Relaxed structures from a DFT study of one Ni atom on free-standing graphene with a six-atom hole (one ring) whose 6 rim atoms each carry one F

They can include metastable forms and reference structures, such as a clean host or a free molecule. Learned potentials proposed many of the starting structures, and made any amorphous part.

A slab (C66F6Ni, net moment 2 μB), relaxed in r2SCAN+rVV10:
73
Lattice="14.7285 0 0 -7.3642 12.7552 0 0 0 14" pbc="T T F"
F 7.356 10.93 5.672
F 1.514 0.871 5.761
F 13.209 0.866 5.783
C 2.547 1.474 6.352
C 12.179 1.471 6.376
C -1.227 4.971 6.543
C 1.225 4.972 6.538
C -0.001 5.677 6.523
C -0.001 7.095 6.513
C -1.227 7.799 6.524
C 1.224 7.799 6.528
C -1.223 9.212 6.528
C 1.22 9.212 6.537
C -0.001 9.922 6.52
C 7.361 9.878 6.519
C 3.695 0.724 6.6
C 11.031 0.723 6.628
C 2.468 2.843 6.592
C 12.259 2.842 6.609
C -1.227 3.558 6.629
C 1.226 3.558 6.62
C -2.46 5.674 6.598
C 2.458 5.674 6.595
C -2.459 7.088 6.579
C 2.456 7.088 6.583
C -3.67 9.211 6.641
C -2.45 9.922 6.572
C 2.446 9.922 6.591
C -2.448 11.336 6.571
C -0.001 11.343 6.556
C 2.445 11.335 6.594
C -1.223 12.053 6.59
C 1.22 12.052 6.603
C 6.141 0.71 6.708
C 8.585 0.709 6.721
C 4.916 1.428 6.723
C 9.81 1.427 6.744
C 3.69 3.548 6.724
C 11.037 3.547 6.74
C 3.681 4.967 6.721
C 11.046 4.967 6.729
C -3.681 7.792 6.662
C 3.678 7.792 6.672
C 3.667 9.211 6.66
C -3.669 12.048 6.658
C 3.666 12.047 6.687
C 7.363 1.418 6.76
C 4.914 2.84 6.755
C 7.363 2.838 6.809
C 9.813 2.84 6.772
C 0.001 2.935 6.841
C 6.141 3.547 6.806
C 8.585 3.547 6.814
C 6.137 4.959 6.83
C 8.589 4.959 6.833
C 4.905 5.669 6.796
C 7.363 5.664 6.842
C 9.821 5.669 6.799
C 4.905 7.085 6.798
C 9.821 7.085 6.793
C 8.589 9.214 6.849
C -4.884 9.923 6.781
C 4.88 9.922 6.803
C 7.363 7.079 6.854
C 6.133 7.78 6.868
C 8.593 7.781 6.862
C 6.136 9.213 6.86
C -4.812 11.302 6.913
C 4.809 11.3 6.94
F 0.004 1.723 7.403
F -5.88 11.935 7.44
F 5.879 11.932 7.465
Ni 7.37 9.966 8.328

A slab (C66F6Ni, net moment 2 μB), relaxed in r2SCAN+rVV10:
73
Lattice="14.7285 0 0 -7.3642 12.7552 0 0 0 14" pbc="T T F"
F 1.5 0.876 5.826
F 13.223 0.873 5.844
F 7.36 11.022 5.848
C 2.552 1.465 6.398
C 12.174 1.463 6.419
C 7.362 9.821 6.43
C -0.001 9.92 6.449
C -0.001 5.684 6.508
C -2.464 7.088 6.526
C -0.001 7.102 6.453
C 2.461 7.088 6.526
C -1.23 7.799 6.451
C 1.228 7.799 6.453
C -3.677 9.212 6.539
C -1.225 9.211 6.45
C 1.223 9.211 6.455
C 3.675 9.212 6.549
C -2.453 9.919 6.495
C 2.45 9.919 6.506
C -2.448 11.332 6.527
C -0.001 11.341 6.51
C 2.446 11.332 6.544
C 3.698 0.714 6.627
C 2.486 2.833 6.638
C -1.24 4.967 6.582
C 1.238 4.967 6.577
C -2.475 5.677 6.607
C 2.473 5.677 6.6
C -3.687 7.792 6.583
C 3.685 7.792 6.586
C -3.669 12.037 6.646
C -1.223 12.049 6.563
C 1.221 12.049 6.573
C 6.142 0.704 6.716
C 8.584 0.704 6.727
C 11.028 0.713 6.651
C 4.919 1.421 6.749
C 12.241 2.832 6.655
C -1.248 3.536 6.702
C 1.247 3.537 6.694
C 3.689 4.967 6.741
C 4.906 7.087 6.744
C 9.821 7.087 6.744
C 6.138 9.201 6.663
C 8.588 9.202 6.658
C -4.899 9.918 6.662
C 4.895 9.917 6.674
C 3.666 12.036 6.668
C 7.363 1.413 6.78
C 9.807 1.421 6.769
C 4.919 2.836 6.79
C 7.363 2.836 6.846
C 9.807 2.836 6.807
C 3.701 3.546 6.759
C 6.144 3.547 6.842
C 11.026 3.545 6.775
C 11.037 4.968 6.751
C 4.911 5.674 6.797
C 9.815 5.674 6.803
C 7.363 7.085 6.819
C 6.138 7.79 6.783
C 8.588 7.791 6.781
C 8.582 3.547 6.851
C 6.14 4.961 6.853
C 8.586 4.961 6.858
C 7.363 5.667 6.857
C -4.819 11.29 6.885
C 4.816 11.288 6.903
C 0.001 2.924 6.995
F 0.003 1.687 7.521
F -5.854 11.896 7.468
F 5.854 11.892 7.484
Ni -0.001 4.465 8.174

A slab (C66F6Ni, net moment 1 μB), relaxed in r2SCAN+rVV10:
73
Lattice="14.7285 0 0 -7.3642 12.7552 0 0 0 14" pbc="T T F"
F 13.166 0.886 6.045
F 1.558 0.879 6.081
F 7.368 10.996 6.131
C 12.133 1.49 6.737
C 0 7.09 6.743
C -1.23 7.793 6.749
C 1.226 7.793 6.745
C 1.222 9.208 6.745
C 2.591 1.489 6.779
C -1.232 4.977 6.832
C 1.233 4.977 6.838
C -0.001 5.676 6.788
C -2.457 7.085 6.829
C 2.457 7.085 6.825
C -1.224 9.209 6.754
C 7.363 9.777 6.818
C -2.447 9.916 6.814
C -0.002 9.921 6.751
C 2.444 9.915 6.796
C -0.001 11.339 6.835
C 2.433 11.331 6.842
C -2.464 5.673 6.891
C 2.46 5.673 6.895
C -3.683 7.788 6.91
C 3.68 7.786 6.9
C -3.669 9.201 6.87
C 3.668 9.199 6.851
C -2.434 11.332 6.866
C -1.221 12.049 6.914
C 1.216 12.05 6.9
Ni -0.003 0.003 7.008
C 3.712 0.714 7.019
C 11.015 0.714 6.979
C 2.475 2.853 6.991
C 12.252 2.852 6.965
C -1.238 3.563 6.959
C 1.235 3.565 6.974
C 6.127 9.19 7.013
C 8.6 9.192 7.028
C -4.891 9.903 7.025
C 4.886 9.903 7
C -3.653 12.041 7.017
C 3.65 12.041 6.978
C 6.145 0.705 7.105
C 8.583 0.706 7.091
C 9.796 1.423 7.133
C 3.694 3.556 7.142
C 11.03 3.555 7.121
C 3.682 4.969 7.09
C 11.045 4.968 7.079
C 4.902 7.083 7.092
C 9.825 7.082 7.095
C 6.129 7.779 7.148
C 4.928 1.424 7.158
C 7.362 1.416 7.17
C 4.918 2.84 7.201
C 9.809 2.84 7.183
C -0.002 2.98 7.173
C 8.585 3.547 7.245
C 6.136 4.962 7.249
C 8.591 4.962 7.244
C 4.905 5.671 7.165
C 7.362 5.665 7.248
C 9.819 5.67 7.159
C 7.363 7.08 7.198
C 8.593 7.778 7.152
C 4.771 11.266 7.217
C 7.363 2.835 7.252
C 6.14 3.547 7.254
C -4.771 11.265 7.257
F -0.007 1.767 7.875
F 5.8 11.873 7.924
F -5.802 11.866 7.955

A slab (C66F6Ni, net moment 2 μB), relaxed in r2SCAN+rVV10:
73
Lattice="14.7285 0 0 -7.3642 12.7552 0 0 0 14" pbc="T T F"
F 7.544 11.555 5.313
F 13.236 0.92 6.093
F 1.411 0.849 6.349
C 12.188 1.48 6.699
C 2.529 1.47 6.8
C -3.745 12.009 6.837
C 3.672 0.695 6.881
C 11.039 0.718 6.918
C -1.214 4.961 6.927
C -2.448 5.653 6.949
C 0.012 5.669 6.921
C -2.438 7.061 6.915
C 0.016 7.086 6.885
C 2.475 7.083 6.942
C -1.211 7.783 6.87
C 1.242 7.792 6.89
C -3.647 9.165 6.903
C -1.211 9.197 6.852
C 1.239 9.204 6.879
C -4.87 9.849 6.935
C -2.446 9.899 6.855
C 0.009 9.907 6.855
C 2.47 9.915 6.919
C -4.906 11.225 6.858
C -2.483 11.313 6.859
C -0.01 11.328 6.886
C 2.452 11.328 6.91
C -1.247 12.03 6.91
C 1.216 12.037 6.923
C 6.128 0.688 7.006
C 8.582 0.694 7.029
C 4.899 1.399 7.018
C 9.811 1.412 7.048
C 2.46 2.835 7.033
C 12.261 2.838 6.977
C -1.226 3.555 7.032
C 1.234 4.964 6.959
C 2.47 5.669 6.978
C -3.661 7.752 6.958
C 3.702 7.791 6.999
C 3.7 9.21 6.986
Ni -6.742 11.676 7
C 3.677 12.041 6.97
C 7.354 1.397 7.065
C 4.905 2.817 7.087
C 7.357 2.819 7.118
C 9.812 2.823 7.089
C 3.691 3.54 7.096
C 6.136 3.528 7.128
C 8.582 3.527 7.125
C 11.037 3.53 7.085
C 1.222 3.553 7.087
C 8.591 4.939 7.14
C 11.055 4.945 7.064
C 3.694 4.964 7.082
C 9.83 5.64 7.096
C 4.921 5.672 7.119
C 9.843 7.045 7.051
C 4.932 7.093 7.095
C 8.613 7.74 7.102
C 6.171 7.805 7.145
C 8.632 9.14 7.069
C 4.924 9.922 7.121
C 7.458 9.86 7.143
C 6.142 4.944 7.151
C 7.367 5.646 7.156
C 7.377 7.066 7.15
C 6.199 9.246 7.165
C 4.825 11.298 7.201
C -0.012 2.939 7.305
F 5.922 11.958 7.649
F -0.051 1.749 7.906
F -6.418 12.001 8.687

A slab (C66F6Ni), relaxed in r2SCAN+rVV10:
73
Lattice="14.7285 0 0 -7.3642 12.7552 0 0 0 14" pbc="T T F"
F 7.406 11.87 5.354
F 1.569 0.899 6.974
F 13.177 0.894 6.978
Ni 7.37 11.605 7.097
C 2.578 1.469 7.65
C 12.166 1.467 7.653
C 3.708 0.705 7.925
C 11.036 0.704 7.928
C 2.484 2.829 7.92
C 12.261 2.828 7.919
C -1.22 3.538 7.934
C 1.236 3.538 7.934
C -1.219 4.952 7.88
C 1.234 4.952 7.881
C -2.452 5.654 7.949
C 0.008 5.656 7.869
C -2.45 7.067 7.929
C 0.008 7.075 7.867
C 2.465 7.067 7.931
C -1.218 7.779 7.877
C 1.233 7.778 7.878
C -1.215 9.191 7.882
C 1.23 9.191 7.883
C -2.444 9.9 7.915
C 0.007 9.9 7.875
C 2.459 9.9 7.918
C 7.371 9.867 7.899
C -2.437 11.314 7.917
C 0.008 11.322 7.918
C 2.452 11.314 7.919
C 2.468 5.655 7.95
C -3.675 7.77 7.999
C 3.69 7.77 8.002
C -3.668 9.19 7.967
C 3.682 9.19 7.97
C -3.66 12.025 7.971
C -1.213 12.032 7.957
C 1.228 12.032 7.958
C 3.675 12.024 7.976
C 6.15 0.688 8.09
C 8.594 0.688 8.091
C 4.925 1.407 8.095
C 9.819 1.407 8.096
C 4.923 2.82 8.141
C 9.821 2.82 8.141
C 0.008 2.908 8.117
C 3.7 3.53 8.094
C 11.044 3.529 8.093
C 3.69 4.949 8.091
C 11.054 4.949 8.089
C 4.913 7.064 8.132
C 9.831 7.065 8.13
C 6.165 9.181 8.08
C 8.578 9.181 8.077
C -4.896 9.889 8.066
C 4.91 9.889 8.071
C 7.372 1.396 8.151
C 7.372 2.818 8.21
C 6.15 3.528 8.208
C 8.594 3.528 8.207
C 6.146 4.941 8.223
C 8.598 4.94 8.222
C 7.372 5.646 8.232
C 4.914 5.652 8.167
C 9.83 5.652 8.166
C 7.372 7.063 8.205
C 6.146 7.769 8.175
C 8.598 7.77 8.173
C -4.803 11.271 8.176
C 4.818 11.27 8.184
F 0.009 1.665 8.62
F -5.905 11.955 8.633
F 5.918 11.953 8.646

A slab (C66F6Ni, net moment 2 μB), relaxed in r2SCAN+rVV10:
73
Lattice="14.7285 0 0 -7.3642 12.7552 0 0 0 14" pbc="T T F"
Ni -0.001 2.775 5.673
F 1.483 0.81 6.54
F 13.244 0.809 6.539
F 7.363 11.016 6.574
C 2.552 1.44 7.068
C 12.174 1.44 7.068
C -1.227 3.526 7.147
C 1.225 3.526 7.146
C -1.231 4.959 7.132
C 1.228 4.959 7.131
C -0.001 5.66 7.139
C -0.001 7.076 7.14
C -1.228 7.78 7.146
C 1.225 7.78 7.146
C 7.363 9.804 7.135
C 2.481 2.818 7.208
C 12.245 2.818 7.207
C -2.459 5.654 7.197
C 2.457 5.654 7.196
C -2.459 7.07 7.185
C 2.457 7.07 7.185
C -3.675 9.192 7.242
C -1.224 9.192 7.162
C 1.221 9.192 7.161
C 3.672 9.192 7.241
C -2.451 9.899 7.209
C -0.001 9.901 7.162
C 2.448 9.899 7.208
C -2.448 11.312 7.243
C -0.001 11.322 7.214
C 2.446 11.312 7.241
C 3.695 0.692 7.317
C 11.031 0.692 7.316
C 3.695 3.528 7.348
C 11.031 3.528 7.348
C 3.684 4.947 7.328
C 11.042 4.947 7.329
C -3.684 7.772 7.254
C 3.681 7.772 7.253
C -1.223 12.03 7.264
C 1.221 12.03 7.263
C 6.141 0.686 7.39
C 8.584 0.686 7.39
C 4.916 1.403 7.409
C 7.363 1.396 7.434
C 9.809 1.403 7.409
C 4.915 2.817 7.416
C 9.811 2.817 7.415
C 4.905 5.651 7.41
C 9.821 5.651 7.411
C 4.904 7.065 7.387
C 9.822 7.065 7.387
C 6.137 7.767 7.44
C 8.589 7.768 7.44
C 6.136 9.181 7.352
C 8.589 9.181 7.352
C -4.897 9.897 7.375
C 4.894 9.896 7.373
C -3.67 12.016 7.368
C 3.667 12.015 7.366
C 7.363 2.817 7.476
C -0.001 2.862 7.483
C 6.142 3.527 7.465
C 8.584 3.527 7.464
C 6.137 4.94 7.468
C 8.589 4.94 7.468
C 7.363 5.645 7.478
C 7.363 7.063 7.461
C -4.817 11.266 7.615
C 4.814 11.265 7.613
F -5.849 11.867 8.209
F 5.846 11.867 8.208
F -0.001 1.809 8.327

A slab (C66F6Ni, net moment 2 μB), relaxed in r2SCAN+rVV10:
73
Lattice="14.7285 0 0 -7.3642 12.7552 0 0 0 14" pbc="T T F"
F 7.567 11.551 5.307
F 13.248 0.917 6.032
F 1.408 0.844 6.368
C 12.189 1.478 6.619
C 11.039 0.716 6.829
C 2.527 1.467 6.817
C 0.015 7.084 6.848
C -1.212 7.782 6.825
C -1.212 9.195 6.813
C 1.238 9.202 6.839
C -2.448 9.898 6.829
C 0.008 9.906 6.811
C -2.484 11.311 6.841
C -0.011 11.326 6.836
C 2.451 11.326 6.844
C -3.746 12.008 6.838
C 3.67 0.693 6.887
C 8.581 0.693 6.949
C 12.259 2.837 6.896
C -1.216 4.96 6.87
C 1.231 4.962 6.947
C -2.45 5.652 6.881
C 0.01 5.667 6.886
C -2.44 7.06 6.861
C 2.473 7.081 6.927
C -3.663 7.751 6.915
C 1.241 7.79 6.861
C -3.649 9.164 6.882
C -4.871 9.848 6.932
C 2.469 9.913 6.874
C -4.908 11.224 6.868
C -1.248 12.028 6.874
C 1.216 12.036 6.855
C 3.677 12.04 6.898
C 6.127 0.686 6.969
C 4.899 1.397 7.006
C 7.354 1.396 7.002
C 9.81 1.411 6.955
C 2.456 2.833 7.046
C 9.81 2.822 6.996
C 8.58 3.526 7.046
C 11.035 3.53 6.995
C -1.229 3.554 6.974
C 11.052 4.944 6.985
C 9.828 5.639 7.027
C 2.468 5.667 6.973
C 9.841 7.044 7.004
C 3.701 7.789 6.984
C 3.699 9.208 6.957
Ni 7.984 11.675 7.002
C 4.903 2.816 7.074
C 7.356 2.817 7.056
C 3.688 3.537 7.099
C 6.135 3.526 7.092
C 1.217 3.551 7.085
C 6.14 4.942 7.122
C 8.589 4.937 7.074
C 3.691 4.962 7.081
C 7.366 5.644 7.113
C 4.919 5.67 7.107
C 4.93 7.092 7.083
C 7.375 7.065 7.123
C 8.611 7.738 7.075
C 6.169 7.804 7.13
C 8.63 9.139 7.061
C 4.923 9.921 7.092
C 7.456 9.858 7.139
C 4.823 11.299 7.149
C 6.197 9.245 7.153
C -0.022 2.939 7.28
F 5.916 11.965 7.6
F -0.079 1.752 7.888
F -6.443 11.996 8.693

A slab (C66F6Ni, net moment 2 μB), relaxed in r2SCAN+rVV10:
73
Lattice="14.7285 0 0 -7.3642 12.7552 0 0 0 14" pbc="T T F"
F 7.556 11.576 5.308
F 13.262 0.928 6.119
F 1.413 0.853 6.396
C 12.203 1.48 6.715
C 2.538 1.468 6.841
C -1.199 9.194 6.82
C -2.435 9.896 6.819
C 0.021 9.904 6.824
C -4.896 11.223 6.841
C -2.472 11.31 6.831
C -3.735 12.007 6.825
C 3.682 0.693 6.894
C 11.053 0.715 6.911
C -2.427 7.058 6.901
C 0.028 7.083 6.89
C -3.65 7.75 6.929
C -1.199 7.78 6.854
C 1.254 7.789 6.891
C -3.637 9.162 6.866
C 1.251 9.201 6.86
C -4.86 9.846 6.902
C 2.482 9.912 6.899
C 0.002 11.325 6.854
C 2.464 11.325 6.884
C -1.236 12.027 6.883
C 1.229 12.035 6.895
C 6.139 0.684 6.993
C 8.594 0.691 7.008
C 4.911 1.396 7.026
C 9.823 1.409 7.038
C 12.273 2.836 7.002
C -1.202 4.959 6.955
C 1.245 4.961 7.004
C -2.437 5.651 6.955
C 0.023 5.666 6.951
C 2.481 5.666 7.014
C 9.854 7.043 7.028
C 2.486 7.079 6.958
C 3.714 7.787 7.004
C 8.642 9.138 7.039
C 3.712 9.206 6.976
Ni -6.733 11.674 6.998
C 3.69 12.039 6.954
C 7.366 1.393 7.052
C 2.47 2.832 7.085
C 4.916 2.813 7.109
C 7.369 2.815 7.116
C 9.823 2.82 7.088
C 3.702 3.536 7.136
C 6.148 3.524 7.139
C 8.593 3.524 7.122
C 11.048 3.529 7.096
C -1.214 3.553 7.073
C 1.232 3.551 7.143
C 8.603 4.936 7.136
C 11.066 4.943 7.068
C 3.705 4.96 7.119
C 9.841 5.638 7.087
C 4.933 5.668 7.139
C 4.943 7.09 7.104
C 7.388 7.063 7.14
C 8.624 7.737 7.077
C 6.182 7.802 7.141
C 4.935 9.918 7.11
C 7.469 9.857 7.124
C 6.153 4.941 7.163
C 7.379 5.642 7.154
C 6.21 9.243 7.155
C 4.837 11.294 7.189
C -0.003 2.938 7.359
F 5.932 11.949 7.649
F -0.047 1.748 7.961
F -6.408 11.967 8.692
